Relaxed structures from a DFT study of N(CH3)2 adsorbed on Si/Ti-terminated Ti5Si3(0001)

They can include metastable forms and reference structures, such as a clean host or a free molecule. Learned potentials proposed many of the starting structures, and made any amorphous part.

A slab (C2H6NSi36Ti54, net moment 0.7 μB), relaxed in rev-vdW-DF2 with the first 48 atoms held:
99
Lattice="12.894 0 0 -6.447 11.1665 0 0 0 25" pbc="T T F"
Si 6.447 0.807 6
Si 2.525 1.458 6
Si 10.369 1.458 6
Ti 0 1.858 6
Ti 4.838 2.793 6
Ti 8.056 2.793 6
Si 0 4.529 6
Si 3.922 5.18 6
Si 8.972 5.18 6
Ti 6.447 5.58 6
Ti -1.609 6.515 6
Ti 1.609 6.515 6
Si 6.447 8.251 6
Si -2.525 8.902 6
Si 2.525 8.902 6
Ti 0 9.303 6
Ti -4.838 10.237 6
Ti 4.838 10.237 6
Ti 4.298 0 7.276
Ti 8.596 0 7.276
Ti -2.149 3.722 7.276
Ti 2.149 3.722 7.276
Ti -4.298 7.444 7.276
Ti 4.298 7.444 7.276
Ti 1.609 0.929 8.552
Ti 11.285 0.929 8.552
Ti 6.447 1.864 8.552
Si 3.922 2.264 8.552
Si 8.972 2.264 8.552
Si 0 2.915 8.552
Ti 4.838 4.651 8.552
Ti 8.056 4.651 8.552
Ti 0 5.586 8.552
Si -2.525 5.987 8.552
Si 2.525 5.987 8.552
Si 6.447 6.637 8.552
Ti -1.609 8.373 8.552
Ti 1.609 8.373 8.552
Ti 6.447 9.308 8.552
Si -3.922 9.709 8.552
Si 3.922 9.709 8.552
Si 0 10.36 8.552
Ti 4.298 0 9.829
Ti 8.596 0 9.829
Ti -2.149 3.722 9.829
Ti 2.149 3.722 9.829
Ti -4.298 7.444 9.829
Ti 4.298 7.444 9.829
Ti 4.882 2.818 11.024
Ti 8.033 2.806 11.049
Ti 6.448 5.53 11.024
Si 6.448 0.773 11.126
Si 2.575 1.491 11.132
Si 10.336 1.477 11.113
Ti 0.006 1.831 11.081
Si -0.002 4.504 11.081
Si 3.897 5.195 11.142
Si 9.001 5.196 11.126
Ti -1.58 6.533 11.081
Ti 1.582 6.531 11.092
Si 6.444 8.191 11.133
Si -2.546 8.915 11.072
Si 2.545 8.917 11.081
Ti -0.001 9.269 11.081
Ti 4.864 10.246 11.081
Ti -4.863 10.252 11.09
Ti -2.12 3.747 12.536
Ti 2.103 3.773 12.54
Ti -4.241 7.468 12.525
Ti 4.23 7.459 12.54
Ti -2.141 11.106 12.525
Ti 2.142 11.13 12.536
Ti 1.585 0.914 13.477
Ti 11.319 0.909 13.462
Ti 6.472 1.98 13.501
Si 3.876 2.246 13.455
Ti 7.969 4.573 13.502
Ti -0.008 5.572 13.475
Si 6.44 6.688 13.453
Ti -1.608 8.373 13.46
Ti 1.618 8.388 13.475
Ti 6.448 9.337 13.477
Si 9.018 2.238 13.575
Ti 4.905 4.613 13.598
Si -0.003 2.877 13.705
Si -2.513 5.992 13.684
Si 2.496 6.003 13.715
Si -3.955 9.728 13.72
Si 3.954 9.731 13.706
Si 0.001 10.348 13.684
N 6.351 3.782 15.006
H 5.545 1.764 15.316
H 7.698 5.489 15.313
C 6.101 2.587 15.851
C 7.257 4.601 15.851
H 7.03 2.186 16.293
H 8.064 3.999 16.304
H 5.391 2.825 16.661
H 6.691 5.104 16.653

A slab (C2H6NSi36Ti54, net moment 3.6 μB), relaxed in rev-vdW-DF2 with the first 48 atoms held:
99
Lattice="12.894 0 0 -6.447 11.1665 0 0 0 25" pbc="T T F"
Si 6.447 0.807 6
Si 2.525 1.458 6
Si 10.369 1.458 6
Ti 0 1.858 6
Ti 4.838 2.793 6
Ti 8.056 2.793 6
Si 0 4.529 6
Si 3.922 5.18 6
Si 8.972 5.18 6
Ti 6.447 5.58 6
Ti -1.609 6.515 6
Ti 1.609 6.515 6
Si 6.447 8.251 6
Si -2.525 8.902 6
Si 2.525 8.902 6
Ti 0 9.303 6
Ti -4.838 10.237 6
Ti 4.838 10.237 6
Ti 4.298 0 7.276
Ti 8.596 0 7.276
Ti -2.149 3.722 7.276
Ti 2.149 3.722 7.276
Ti -4.298 7.444 7.276
Ti 4.298 7.444 7.276
Ti 1.609 0.929 8.552
Ti 11.285 0.929 8.552
Ti 6.447 1.864 8.552
Si 3.922 2.264 8.552
Si 8.972 2.264 8.552
Si 0 2.915 8.552
Ti 4.838 4.651 8.552
Ti 8.056 4.651 8.552
Ti 0 5.586 8.552
Si -2.525 5.987 8.552
Si 2.525 5.987 8.552
Si 6.447 6.637 8.552
Ti -1.609 8.373 8.552
Ti 1.609 8.373 8.552
Ti 6.447 9.308 8.552
Si -3.922 9.709 8.552
Si 3.922 9.709 8.552
Si 0 10.36 8.552
Ti 4.298 0 9.829
Ti 8.596 0 9.829
Ti -2.149 3.722 9.829
Ti 2.149 3.722 9.829
Ti -4.298 7.444 9.829
Ti 4.298 7.444 9.829
Ti 4.861 2.807 11.049
Ti 8.012 2.817 11.024
Ti 6.445 5.53 11.025
Si 6.446 0.773 11.126
Si 2.557 1.476 11.113
Si 10.318 1.491 11.132
Ti -0.006 1.831 11.081
Si 0.002 4.503 11.081
Si 3.891 5.197 11.127
Si 8.995 5.193 11.14
Ti -1.584 6.53 11.094
Ti 1.579 6.533 11.08
Si 6.45 8.191 11.132
Si -2.547 8.917 11.082
Si 2.545 8.914 11.071
Ti 0 9.268 11.081
Ti -4.864 10.246 11.079
Ti 4.863 10.252 11.092
Ti 2.119 3.745 12.536
Ti -2.105 3.775 12.54
Ti -4.231 7.455 12.54
Ti 4.243 7.47 12.526
Ti -2.141 11.13 12.536
Ti 2.142 11.105 12.525
Ti 1.574 0.908 13.461
Ti 11.307 0.916 13.478
Ti 6.422 1.978 13.5
Si 9.018 2.245 13.455
Ti 4.923 4.572 13.499
Ti 0.009 5.573 13.475
Si 6.453 6.686 13.457
Ti -1.617 8.387 13.475
Ti 1.607 8.372 13.46
Ti 6.447 9.335 13.477
Si 3.875 2.237 13.575
Ti 7.987 4.611 13.6
Si 0.002 2.878 13.705
Si -2.496 6.003 13.72
Si 2.515 5.991 13.681
Si -3.953 9.729 13.702
Si 3.955 9.728 13.722
Si -0.001 10.348 13.684
N 6.54 3.773 15.006
H 7.344 1.752 15.313
H 5.192 5.479 15.316
C 6.792 2.578 15.849
C 5.628 4.585 15.85
H 5.864 2.178 16.295
H 4.817 3.98 16.291
H 7.505 2.814 16.657
H 6.188 5.081 16.662
